Relaxed structures: R-3c Ga2O3(10-11) on Pnma GeSe(100)

3 cells of Ga2O3(10-11) on 4 of GeSe(100), with [2-31-1] along [021]; the film is strained by +1.2% and −2.7% in the plane and +0.6% along its normal. The learned potential PET-MAD placed the film on the substrate, for up to three pairs of terminations. DFT then relaxed up to 6 Å on each side of the interface, with the rest of the substrate held and the rest of the film rigid, and the same atoms of each slab alone.

The interface (54 Ga, 40 Ge, 81 O and 40 Se atoms), relaxed in r2SCAN+rVV10:
215
Lattice="7.5709 4.5711 0 -7.5709 4.5711 0 0 0 60.48" pbc="T T F"
Ge -0.952 2.819 7.582
Ge 2.833 2.819 7.582
Ge -0.952 7.391 7.582
Ge 2.833 7.391 7.582
Se -6.628 4.536 7.794
Se -2.842 4.536 7.794
Se 0.943 4.536 7.794
Se 4.729 4.536 7.794
Se -0.948 2.262 10.055
Se 2.837 2.262 10.055
Se -0.948 6.833 10.055
Se 2.837 6.833 10.055
Ge -6.627 5.123 10.271
Ge -2.841 5.123 10.271
Ge 0.944 5.123 10.271
Ge 4.729 5.123 10.271
Ge -4.732 4.04 13.099
Ge -0.946 4.04 13.099
Ge 2.839 4.04 13.099
Ge 6.625 4.04 13.099
Se -2.839 2.337 13.366
Se 0.946 2.337 13.366
Se -2.839 6.908 13.366
Se 0.946 6.908 13.366
Se -4.732 4.623 15.595
Se -0.946 4.623 15.595
Se 2.839 4.623 15.595
Se 6.625 4.623 15.595
Ge -2.839 1.754 15.863
Ge 0.946 1.754 15.863
Ge -2.839 6.325 15.863
Ge 0.946 6.325 15.863
Ge -0.946 2.817 18.551
Ge 2.839 2.817 18.551
Ge -0.946 7.388 18.551
Ge 2.839 7.388 18.551
Se -6.625 4.519 18.819
Se -2.839 4.519 18.819
Se 0.946 4.519 18.819
Se 4.732 4.519 18.819
Se -0.946 2.234 21.047
Se 2.839 2.234 21.047
Se -0.946 6.805 21.047
Se 2.839 6.805 21.047
Ge -6.625 5.103 21.315
Ge -2.839 5.103 21.315
Ge 0.946 5.103 21.315
Ge 4.732 5.103 21.315
Ge -4.732 4.04 24.003
Ge -0.946 4.04 24.003
Ge 2.839 4.04 24.003
Ge 6.625 4.04 24.003
Se -2.839 2.337 24.271
Se 0.946 2.337 24.271
Se -2.839 6.908 24.271
Se 0.946 6.908 24.271
Se -4.732 4.623 26.499
Se -0.946 4.623 26.499
Se 2.839 4.623 26.499
Se 6.625 4.623 26.499
Ge -2.839 1.754 26.767
Ge 0.946 1.754 26.767
Ge -2.839 6.325 26.767
Ge 0.946 6.325 26.767
Ge -4.58 3.196 28.932
Ge -0.847 3.136 29.315
Ge 2.768 3.143 29.475
Se -2.815 4.705 29.662
Se 0.956 4.862 29.695
Se -6.62 4.58 29.767
Ge -1.006 7.53 29.804
Se 4.731 4.759 29.854
Se -0.86 2.525 31.814
Se 2.766 2.561 31.949
Ge 0.963 0.837 32.181
Ge 5.003 5.341 32.343
Se -1.019 6.909 32.5
Se 3.034 7.007 32.509
Ge -3.102 5.361 32.623
Ge 1.124 5.374 32.917
O -3.413 6.222 34.48
O -1.03 1.796 34.635
O 1.3 6.151 34.706
Ga -1.761 6.932 35.003
Ga 3.082 6.876 34.994
Ga 0.611 2.278 35.153
O 1.906 3.601 35.341
O -3.144 3.652 35.364
O -0.558 8.301 35.394
Ga -4.217 5.147 35.786
Ga 5.82 5.157 35.818
Ga 0.681 4.981 35.999
O -6.035 5.492 36.027
O 3.965 5.503 35.981
O -1.112 5.539 36.113
O 4.861 3.167 36.625
O 2.315 7.687 36.646
O -0.173 3.245 36.747
Ga 3.144 3.891 36.849
Ga -1.981 3.885 36.873
Ga 0.625 8.478 36.889
O -0.856 0.757 37.494
O 1.666 5.248 37.543
O -3.407 5.286 37.482
Ga -1.928 6.604 37.936
Ga 0.594 2.052 38.029
Ga 3.103 6.601 37.964
O -2.697 2.736 38.227
O 2.37 2.738 38.22
O -0.16 7.32 38.231
O -6.181 4.925 38.686
O -1.148 4.936 38.714
O 3.919 4.921 38.673
Ga -4.44 5.636 39.065
Ga 0.582 5.643 39.095
Ga 5.64 5.632 39.069
O -2.916 6.976 39.532
O 2.128 6.975 39.545
O -0.407 2.402 39.567
Ga 3.137 3.732 39.949
Ga -1.918 3.738 39.966
Ga 0.609 8.303 39.958
O -3.671 4.443 40.331
O 1.377 4.443 40.331
O 6.424 4.443 40.331
O -2.679 2.026 40.769
O 2.369 2.026 40.769
O -0.155 6.597 40.769
Ga -4.435 2.727 41.134
Ga 0.612 2.727 41.134
Ga -1.912 7.298 41.134
O -5.966 4.055 41.583
O -0.919 4.055 41.583
O 4.128 4.055 41.583
Ga -4.436 5.383 42.033
Ga 0.611 5.383 42.033
Ga 5.658 5.383 42.033
O -0.154 1.515 42.399
O -2.678 6.086 42.399
O 2.369 6.086 42.399
O -3.671 3.669 42.835
O 1.376 3.669 42.835
O -1.148 8.24 42.835
Ga -6.962 4.369 43.201
Ga -1.914 4.369 43.201
Ga 3.133 4.369 43.201
O -5.431 5.697 43.651
O -0.384 5.697 43.651
O 4.664 5.697 43.651
Ga 0.61 2.454 44.1
Ga -1.914 7.025 44.1
Ga 3.134 7.025 44.1
O -1.147 3.157 44.465
O 3.9 3.157 44.465
O 1.377 7.728 44.465
O -0.155 0.739 44.904
O -2.678 5.311 44.904
O 2.369 5.311 44.904
Ga -1.912 1.441 45.269
Ga -4.435 6.012 45.269
Ga 0.612 6.012 45.269
O -3.443 2.769 45.718
O 1.605 2.769 45.718
O -0.919 7.34 45.718
Ga -1.913 4.097 46.168
Ga 3.135 4.097 46.168
Ga 0.611 8.668 46.168
O -5.202 4.8 46.534
O -0.154 4.8 46.534
O 4.893 4.8 46.534
O -1.148 2.383 46.97
O 3.899 2.383 46.97
O 1.376 6.954 46.97
Ga -4.438 3.083 47.336
Ga 0.609 3.083 47.336
Ga -1.915 7.654 47.336
O -2.934 4.43 47.725
O 2.113 4.43 47.725
O 7.16 4.43 47.725
Ga -1.906 1.197 48.263
Ga -4.43 5.768 48.263
Ga 0.617 5.768 48.263
O 1.394 1.881 48.601
O -1.129 6.452 48.601
O 3.918 6.452 48.601
O -5.179 4.082 49.087
O -0.132 4.082 49.087
O 4.915 4.082 49.087
Ga -6.964 4.764 49.254
Ga -1.917 4.764 49.254
Ga 3.13 4.764 49.254
O -0.817 1.537 49.854
O -3.341 6.108 49.854
O 1.706 6.108 49.854
Ga -4.419 2.886 50.452
Ga 0.628 2.886 50.452
O -2.69 3.642 50.515
O 2.358 3.642 50.515
Ga -1.896 7.457 50.452
O -0.166 8.213 50.515
O 1.562 1.339 51.354
O -0.962 5.91 51.354
O 4.086 5.91 51.354
Ga -1.643 1.564 51.596
Ga -4.167 6.135 51.596
Ga 0.88 6.135 51.596
O -0.616 3.121 51.994
O 4.432 3.121 51.994
O 1.908 7.692 51.994
Ga -6.935 4.449 52.094
Ga -1.888 4.449 52.094
Ga 3.159 4.449 52.094
O -3.434 4.981 52.802
O 1.613 4.981 52.802
O 6.66 4.981 52.802

The strained slab of R-3c Ga2O3(10-11) alone (54 Ga and 81 O atoms), relaxed in r2SCAN+rVV10:
135
Lattice="7.5709 4.5711 0 -7.5709 4.5711 0 0 0 32" pbc="T T F"
O -0.921 1.902 6.852
O -3.445 6.473 6.852
O 1.603 6.473 6.851
Ga 0.625 2.431 7.563
Ga -1.899 7.002 7.563
Ga 3.148 7.002 7.562
O -3.15 3.761 7.66
O 1.897 3.761 7.66
O -0.626 8.332 7.66
Ga -4.177 5.322 8.053
Ga 0.87 5.322 8.053
Ga 5.917 5.322 8.054
O 1.552 0.971 8.309
O -0.971 5.543 8.309
O 4.076 5.543 8.309
O -5.231 3.226 9.135
O -0.184 3.226 9.135
O 4.863 3.226 9.135
Ga -1.91 3.986 9.205
Ga 3.137 3.986 9.205
Ga 0.614 8.557 9.205
O -0.835 0.764 9.8
O -3.36 5.335 9.8
O 1.688 5.335 9.8
Ga 0.591 2.106 10.4
Ga -1.934 6.677 10.4
Ga 3.114 6.677 10.4
O -2.675 2.79 10.565
O 2.373 2.79 10.565
O -0.152 7.361 10.565
O -6.195 4.988 11.049
O -1.147 4.987 11.049
O 3.9 4.988 11.049
Ga -4.448 5.672 11.382
Ga 0.599 5.672 11.382
Ga 5.647 5.672 11.382
O -0.425 2.446 11.925
O -2.949 7.016 11.925
O 2.098 7.016 11.925
Ga -1.931 3.778 12.311
Ga 3.116 3.778 12.311
Ga 0.592 8.349 12.311
O -3.687 4.503 12.681
O 1.36 4.503 12.681
O 6.407 4.503 12.681
O -2.695 2.086 13.119
O 2.352 2.086 13.119
O -0.172 6.657 13.119
Ga -4.452 2.787 13.484
Ga 0.595 2.787 13.484
Ga -1.928 7.358 13.484
O -5.983 4.115 13.934
O -0.936 4.115 13.934
O 4.112 4.115 13.934
Ga -4.453 5.443 14.383
Ga 0.594 5.443 14.383
Ga 5.642 5.443 14.383
O -0.171 1.575 14.749
O -2.695 6.146 14.749
O 2.353 6.146 14.749
O -3.688 3.729 15.185
O 1.359 3.729 15.185
O -1.165 8.3 15.185
Ga -6.978 4.429 15.552
Ga -1.931 4.429 15.552
Ga 3.116 4.429 15.552
O -5.448 5.757 16.001
O -0.4 5.757 16.001
O 4.647 5.757 16.001
Ga 0.593 2.514 16.45
Ga -1.93 7.085 16.45
Ga 3.117 7.085 16.45
O -1.164 3.217 16.816
O 3.884 3.217 16.816
O 1.36 7.788 16.816
O -0.172 0.799 17.254
O -2.695 5.37 17.254
O 2.352 5.37 17.254
Ga -1.928 1.501 17.619
Ga -4.452 6.072 17.619
Ga 0.595 6.072 17.619
O -3.459 2.829 18.069
O 1.588 2.829 18.069
O -0.936 7.4 18.069
Ga -1.929 4.157 18.518
Ga 3.118 4.157 18.518
Ga 0.594 8.728 18.518
O -5.218 4.86 18.884
O -0.171 4.86 18.884
O 4.876 4.86 18.884
O -1.165 2.443 19.32
O 3.883 2.443 19.32
O 1.359 7.014 19.32
Ga -4.455 3.143 19.686
Ga 0.593 3.143 19.686
Ga -1.931 7.714 19.686
O -2.951 4.49 20.075
O 2.096 4.49 20.075
O 7.144 4.49 20.075
Ga -1.923 1.257 20.613
Ga -4.447 5.828 20.613
Ga 0.601 5.828 20.613
O 1.378 1.941 20.951
O -1.146 6.512 20.951
O 3.901 6.512 20.951
O -5.196 4.143 21.438
O -0.149 4.143 21.438
O 4.899 4.143 21.438
Ga -6.981 4.824 21.604
Ga -1.934 4.824 21.604
Ga 3.114 4.824 21.604
O -0.834 1.597 22.204
O -3.358 6.168 22.204
O 1.69 6.168 22.204
Ga -4.436 2.946 22.802
Ga 0.611 2.946 22.802
Ga -1.912 7.518 22.802
O -2.706 3.702 22.865
O 2.341 3.702 22.865
O -0.183 8.273 22.865
O 1.545 1.399 23.704
O -0.978 5.97 23.704
O 4.069 5.97 23.704
Ga -1.66 1.624 23.947
Ga -4.183 6.195 23.947
Ga 0.864 6.195 23.947
O -0.632 3.181 24.344
O 4.415 3.181 24.344
O 1.891 7.752 24.344
Ga -6.952 4.508 24.444
Ga -1.905 4.508 24.444
Ga 3.143 4.508 24.444
O -3.451 5.041 25.153
O 1.596 5.041 25.153
O 6.643 5.041 25.153
